Relaxed point defects in Co2Ge3 (C2/c)

Each is one defect in a periodic cell, named by the atoms that it adds and removes. Nearby atoms may have rearranged, and its site needn't be the most stable one. Unless it was free, the lattice is the bulk crystal's, which may come from another functional.

One Co vacancy (Co23Ge36, net moment 0.9 μB), relaxed in r2SCAN:
59
Lattice="1.6612 7.5435 5.4705 -1.6612 7.5435 -5.4705 -7.3235 0 10.9473" pbc="T T T"
Ge -0.979 9.602 -1.606
Ge -0.98 4.503 -1.486
Ge -2.65 7.253 -1.204
Co -0.711 1.226 0.022
Co -0.75 6.265 0.008
Co -0.738 11.281 0.04
Ge -2.756 5.513 1.149
Ge -2.782 10.565 1.201
Ge -0.927 8.162 1.361
Ge -0.889 13.193 1.448
Ge -4.383 8.05 1.542
Ge -0.83 2.882 1.649
Co -1.119 6.261 2.711
Co -1.108 11.236 2.72
Co -2.585 3.855 2.787
Co -2.565 8.847 2.765
Co -2.587 13.862 2.772
Ge -4.619 4.508 3.941
Ge 0.71 7.044 3.925
Ge -4.611 9.537 3.954
Ge -2.635 1.86 4.061
Ge -2.741 6.943 4.117
Ge -2.739 11.966 4.116
Ge -0.886 4.53 4.258
Ge -6.207 7.026 4.271
Ge -0.887 9.528 4.286
Co -2.931 3.803 5.434
Co -2.954 13.888 5.444
Co -4.388 1.208 5.49
Co -4.378 6.225 5.5
Co -2.927 8.853 5.464
Co -4.383 11.269 5.502
Ge -6.432 5.521 6.654
Ge -1.018 8.103 6.739
Ge -6.426 10.61 6.665
Ge -4.572 3.105 6.827
Ge -7.889 8.121 6.82
Ge -4.579 13.177 6.844
Ge -4.558 8.131 6.855
Ge -2.715 5.519 7.001
Ge -2.693 10.576 7.011
Co -4.773 1.205 8.185
Co -6.211 3.823 8.224
Co -4.79 6.226 8.19
Co -6.229 8.855 8.211
Co -4.785 11.263 8.193
Co -6.228 13.878 8.226
Ge -2.954 7.052 9.385
Ge -6.436 1.931 9.536
Ge -6.441 6.949 9.556
Ge -6.42 11.968 9.589
Ge -4.55 9.547 9.744
Ge -4.578 4.512 9.764
Co -6.612 8.863 10.911
Co -6.612 13.875 10.929
Co -6.641 3.775 10.967
Ge -4.787 8.054 12.133
Ge -6.419 5.534 12.479
Ge -6.388 10.575 12.488

One Ge vacancy (Co24Ge35, net moment 0.1 μB), relaxed in r2SCAN:
59
Lattice="1.6612 7.5435 5.4705 -1.6612 7.5435 -5.4705 -7.3235 0 10.9473" pbc="T T T"
Ge -0.973 9.539 -1.557
Ge -0.959 4.456 -1.469
Ge -2.541 7.015 -1.194
Co -0.759 1.117 0.034
Co -0.718 6.221 0.032
Co -0.722 11.258 0.014
Ge -2.76 5.506 1.149
Ge -2.779 10.586 1.209
Ge -0.915 8.133 1.368
Ge -0.915 13.186 1.368
Ge -4.374 8.071 1.533
Co -1.072 1.117 2.703
Co -1.113 6.221 2.705
Co -1.109 11.258 2.723
Co -2.649 3.906 2.791
Co -2.545 8.859 2.765
Co -2.565 13.874 2.756
Ge -4.604 4.524 3.947
Ge 0.71 7.015 3.931
Ge -4.622 9.543 3.936
Ge -2.71 1.941 4.034
Ge -2.74 6.939 4.102
Ge -2.763 11.982 4.093
Ge -0.872 4.456 4.206
Ge -6.205 7.036 4.285
Ge -0.858 9.539 4.294
Co -2.956 8.865 5.45
Co -2.942 13.897 5.442
Co -4.355 1.218 5.475
Co -2.94 3.807 5.469
Co -4.376 6.24 5.5
Co -4.389 11.273 5.494
Ge -6.458 5.559 6.698
Ge -1.122 8.163 6.707
Ge -6.466 10.605 6.708
Ge -4.577 3.103 6.842
Ge -4.577 8.149 6.842
Ge -4.577 13.188 6.842
Ge -2.697 5.559 6.986
Ge -8.032 8.163 6.978
Ge -2.688 10.605 6.976
Co -4.8 1.218 8.209
Co -6.214 3.807 8.215
Co -4.779 6.24 8.184
Co -6.198 8.865 8.234
Co -4.765 11.273 8.19
Co -6.212 13.897 8.242
Ge -2.95 7.036 9.399
Ge -6.445 1.941 9.65
Ge -6.415 6.939 9.582
Ge -6.391 11.982 9.591
Ge -4.551 4.524 9.738
Ge -4.532 9.543 9.748
Co -6.505 3.906 10.893
Co -6.61 8.859 10.919
Co -6.59 13.874 10.928
Ge -4.78 8.071 12.151
Ge -6.395 5.506 12.535
Ge -6.375 10.586 12.476
